Relaxed structures from a DFT study of these cases:
- Ta in place of one Si atom in the top plane of the Co/Si-terminated CoSi(100) surface
- Ta in place of one Si atom 0.6 Å below the Co/Si-terminated CoSi(100) surface
- Ta in place of one Si atom 3.0 Å below the Co/Si-terminated CoSi(100) surface
- Ta in place of one Si atom 4.4 Å below the Co/Si-terminated CoSi(100) surface

They can include metastable forms, forms that only their symmetry keeps from distorting, and reference structures, such as a clean host or a free molecule. Many lattices were held, and may come from another functional. Learned potentials proposed many of the starting structures, and made any amorphous part.

A slab (40 Co, 39 Si and 1 Ta atoms), relaxed in rev-vdW-DF2 with the first 24 atoms held:
80
Lattice="8.833 0 0 0 8.833 0 0 0 23.3" pbc="T T F"
Co 3.776 1.568 5.5
Co 8.193 1.568 5.5
Co 3.776 5.985 5.5
Co 8.193 5.985 5.5
Si 2.903 3.722 5.555
Si 7.319 3.722 5.555
Si 2.903 8.139 5.555
Si 7.319 8.139 5.555
Si 1.514 1.514 6.374
Si 5.93 1.514 6.374
Co 0.64 3.776 6.428
Co 5.056 3.776 6.428
Si 1.514 5.93 6.374
Si 5.93 5.93 6.374
Co 0.64 8.193 6.428
Co 5.056 8.193 6.428
Co 2.848 2.848 7.708
Co 7.265 2.848 7.708
Co 2.848 7.265 7.708
Co 7.265 7.265 7.708
Si 3.722 0.695 7.763
Si 8.139 0.695 7.763
Si 3.722 5.111 7.763
Si 8.139 5.111 7.763
Co 1.576 0.631 8.632
Co 5.992 0.632 8.631
Si 0.688 2.892 8.566
Si 5.104 2.892 8.565
Co 1.576 5.047 8.632
Co 5.993 5.047 8.633
Si 0.688 7.309 8.564
Si 5.104 7.308 8.565
Co 3.777 1.554 9.924
Co 8.196 1.554 9.921
Co 3.775 5.97 9.922
Co 8.196 5.972 9.921
Si 2.901 3.707 9.976
Si 7.322 3.708 9.971
Si 2.904 8.127 9.973
Si 7.321 8.126 9.971
Si 1.512 1.505 10.791
Si 5.93 1.505 10.784
Co 0.642 3.755 10.834
Co 5.056 3.761 10.831
Si 1.515 5.922 10.781
Si 5.929 5.92 10.785
Co 0.645 8.187 10.832
Co 5.061 8.174 10.822
Co 2.836 2.83 12.127
Co 7.263 2.839 12.116
Co 2.839 7.263 12.127
Co 7.252 7.256 12.12
Si 3.728 0.667 12.193
Si 8.14 0.673 12.194
Si 3.721 5.089 12.194
Si 8.136 5.082 12.192
Co 5.99 0.649 13.004
Si 0.701 2.891 13.025
Si 5.12 2.894 12.99
Co 1.568 5.07 12.997
Co 5.983 5.062 13.012
Si 0.682 7.299 12.975
Si 5.105 7.32 12.997
Co 1.568 0.661 13.077
Co 3.745 1.58 14.311
Co 8.161 1.556 14.331
Co 3.725 5.992 14.313
Co 8.125 5.984 14.304
Si 7.286 3.73 14.548
Si 7.272 8.151 14.547
Si 2.884 3.795 14.565
Si 2.861 8.118 14.577
Co 0.636 3.82 15.094
Co 5.089 3.78 15.11
Co 0.625 8.169 15.103
Co 5.073 8.221 15.103
Si 5.915 1.584 15.162
Si 1.46 5.998 15.168
Si 5.88 6.007 15.171
Ta 1.568 1.576 15.399

A slab (40 Co, 39 Si and 1 Ta atoms), relaxed in rev-vdW-DF2 with the first 24 atoms held:
80
Lattice="8.833 0 0 0 8.833 0 0 0 23.3" pbc="T T F"
Co 3.776 1.568 5.5
Co 8.193 1.568 5.5
Co 3.776 5.985 5.5
Co 8.193 5.985 5.5
Si 2.903 3.722 5.555
Si 7.319 3.722 5.555
Si 2.903 8.139 5.555
Si 7.319 8.139 5.555
Si 1.514 1.514 6.374
Si 5.93 1.514 6.374
Co 0.64 3.776 6.428
Co 5.056 3.776 6.428
Si 1.514 5.93 6.374
Si 5.93 5.93 6.374
Co 0.64 8.193 6.428
Co 5.056 8.193 6.428
Co 2.848 2.848 7.708
Co 7.265 2.848 7.708
Co 2.848 7.265 7.708
Co 7.265 7.265 7.708
Si 3.722 0.695 7.763
Si 8.139 0.695 7.763
Si 3.722 5.111 7.763
Si 8.139 5.111 7.763
Co 1.577 0.633 8.634
Co 5.99 0.634 8.631
Si 0.691 2.892 8.566
Si 5.103 2.893 8.566
Co 1.577 5.045 8.634
Co 5.99 5.047 8.632
Si 0.688 7.312 8.563
Si 5.103 7.307 8.564
Co 3.771 1.558 9.929
Co 8.198 1.557 9.92
Co 3.774 5.965 9.929
Co 8.191 5.974 9.913
Si 2.905 3.709 9.981
Si 7.321 3.71 9.97
Si 2.902 8.124 9.971
Si 7.321 8.129 9.967
Si 1.516 1.506 10.796
Si 5.927 1.505 10.786
Co 0.647 3.756 10.839
Co 5.058 3.758 10.838
Si 1.512 5.93 10.774
Si 5.928 5.92 10.784
Co 0.643 8.182 10.833
Co 5.059 8.174 10.818
Co 7.27 2.839 12.117
Co 2.837 7.256 12.123
Co 7.257 7.263 12.113
Si 3.723 0.65 12.184
Si 8.148 0.673 12.188
Co 2.863 2.842 12.163
Si 3.724 5.089 12.221
Si 8.131 5.106 12.164
Co 1.577 0.642 13.028
Co 6.001 0.649 13.005
Si 0.707 2.885 13.023
Si 5.118 2.893 13.023
Co 1.525 5.102 12.991
Co 5.993 5.072 13.012
Si 0.691 7.322 13.013
Si 5.119 7.328 12.99
Co 3.787 1.477 14.315
Co 8.155 1.546 14.312
Co 3.756 6.025 14.327
Co 8.151 5.975 14.306
Si 7.348 3.719 14.389
Si 7.316 8.146 14.527
Ta 2.886 3.733 14.599
Si 2.876 8.143 14.617
Co 0.669 8.163 15.14
Co 5.118 8.201 15.106
Si 5.932 1.555 15.197
Co 0.612 3.746 15.211
Co 5.214 3.803 15.17
Si 5.927 6.046 15.172
Si 1.465 1.504 15.271
Si 1.458 5.98 15.263

A slab (40 Co, 39 Si and 1 Ta atoms), relaxed in rev-vdW-DF2 with the first 24 atoms held:
80
Lattice="8.833 0 0 0 8.833 0 0 0 23.3" pbc="T T F"
Co 3.776 1.568 5.5
Co 8.193 1.568 5.5
Co 3.776 5.985 5.5
Co 8.193 5.985 5.5
Si 2.903 3.722 5.555
Si 7.319 3.722 5.555
Si 2.903 8.139 5.555
Si 7.319 8.139 5.555
Si 1.514 1.514 6.374
Si 5.93 1.514 6.374
Co 0.64 3.776 6.428
Co 5.056 3.776 6.428
Si 1.514 5.93 6.374
Si 5.93 5.93 6.374
Co 0.64 8.193 6.428
Co 5.056 8.193 6.428
Co 2.848 2.848 7.708
Co 7.265 2.848 7.708
Co 2.848 7.265 7.708
Co 7.265 7.265 7.708
Si 3.722 0.695 7.763
Si 8.139 0.695 7.763
Si 3.722 5.111 7.763
Si 8.139 5.111 7.763
Si 5.104 7.289 8.543
Co 1.574 0.641 8.642
Co 5.993 0.638 8.629
Si 0.686 2.895 8.571
Si 5.101 2.895 8.566
Co 5.991 5.036 8.628
Co 1.572 5.051 8.632
Si 0.691 7.314 8.571
Co 3.75 1.564 9.917
Co 8.19 1.558 9.933
Co 3.765 5.963 9.929
Co 8.196 5.963 9.919
Si 2.884 3.726 9.988
Si 7.309 3.706 9.983
Si 2.903 8.118 9.984
Si 7.352 8.128 9.959
Co 5.137 8.105 10.747
Si 1.503 1.533 10.824
Si 5.93 1.504 10.783
Co 0.625 3.768 10.845
Si 1.493 5.918 10.799
Si 5.939 5.892 10.782
Co 0.651 8.191 10.848
Co 5.037 3.754 10.852
Co 7.262 7.26 12.117
Si 8.145 0.706 12.204
Co 2.776 2.931 12.202
Co 7.228 2.864 12.15
Si 3.697 5.094 12.229
Si 8.121 5.104 12.211
Co 2.799 7.229 12.162
Ta 3.729 0.66 12.265
Co 6.048 0.693 13.035
Co 5.961 5.091 13.028
Si 0.644 7.332 13.039
Si 5.134 7.299 12.986
Co 1.449 0.714 13.12
Si 0.63 2.949 13.063
Si 5.074 2.927 13.063
Co 1.519 5.101 13.061
Co 3.679 6.036 14.335
Co 8.092 6.018 14.34
Co 8.082 1.618 14.37
Co 3.623 1.67 14.498
Si 2.829 3.835 14.633
Si 7.266 3.781 14.565
Si 2.805 8.209 14.624
Si 7.265 8.186 14.574
Co 5.017 8.278 15.04
Co 5.057 3.853 15.145
Si 5.845 1.637 15.235
Co 0.616 3.836 15.187
Si 1.419 6.045 15.219
Si 5.838 6.075 15.182
Co 0.609 8.23 15.175
Si 1.366 1.629 15.289

A slab (40 Co, 39 Si and 1 Ta atoms), relaxed in rev-vdW-DF2 with the first 24 atoms held:
80
Lattice="8.833 0 0 0 8.833 0 0 0 23.3" pbc="T T F"
Co 3.776 1.568 5.5
Co 8.193 1.568 5.5
Co 3.776 5.985 5.5
Co 8.193 5.985 5.5
Si 2.903 3.722 5.555
Si 7.319 3.722 5.555
Si 2.903 8.139 5.555
Si 7.319 8.139 5.555
Si 1.514 1.514 6.374
Si 5.93 1.514 6.374
Co 0.64 3.776 6.428
Co 5.056 3.776 6.428
Si 1.514 5.93 6.374
Si 5.93 5.93 6.374
Co 0.64 8.193 6.428
Co 5.056 8.193 6.428
Co 2.848 2.848 7.708
Co 7.265 2.848 7.708
Co 2.848 7.265 7.708
Co 7.265 7.265 7.708
Si 3.722 0.695 7.763
Si 8.139 0.695 7.763
Si 3.722 5.111 7.763
Si 8.139 5.111 7.763
Co 1.567 0.627 8.628
Co 5.976 0.604 8.584
Si 0.702 2.908 8.566
Si 5.099 2.892 8.572
Co 1.572 5.064 8.641
Co 5.995 5.05 8.646
Si 0.682 7.314 8.569
Si 5.1 7.289 8.555
Co 3.716 1.545 9.905
Co 8.254 1.562 9.929
Co 3.767 5.973 9.925
Co 8.198 5.99 9.947
Si 2.898 3.734 9.987
Si 7.366 3.753 10.009
Si 2.881 8.119 9.982
Si 7.32 8.136 9.978
Si 1.544 1.522 10.815
Co 5.065 3.829 10.842
Si 1.527 5.949 10.811
Si 5.945 5.96 10.811
Co 5.028 8.126 10.818
Ta 5.995 1.569 10.867
Co 0.672 3.789 10.866
Co 0.647 8.198 10.851
Si 3.751 0.685 12.222
Co 2.888 2.869 12.153
Si 3.749 5.135 12.231
Si 8.192 5.173 12.241
Co 2.864 7.285 12.162
Co 7.275 7.311 12.164
Si 8.188 0.714 12.277
Co 7.386 2.984 12.306
Si 0.72 7.36 13.044
Co 1.606 0.693 13.051
Co 6.015 0.679 13.128
Si 0.774 2.939 13.067
Si 5.144 2.961 13.072
Co 1.611 5.119 13.054
Co 6.023 5.123 13.068
Si 5.133 7.34 13.057
Co 3.762 1.599 14.358
Co 8.187 1.615 14.399
Co 3.762 6.017 14.362
Co 8.179 6.04 14.374
Si 2.938 3.775 14.57
Si 7.351 3.803 14.646
Si 2.935 8.19 14.575
Si 7.349 8.196 14.638
Si 1.521 1.628 15.228
Co 0.733 3.839 15.168
Co 5.131 3.828 15.177
Si 5.921 6.042 15.236
Si 1.513 6.055 15.215
Co 5.126 8.234 15.194
Co 0.727 8.251 15.16
Si 5.913 1.631 15.273
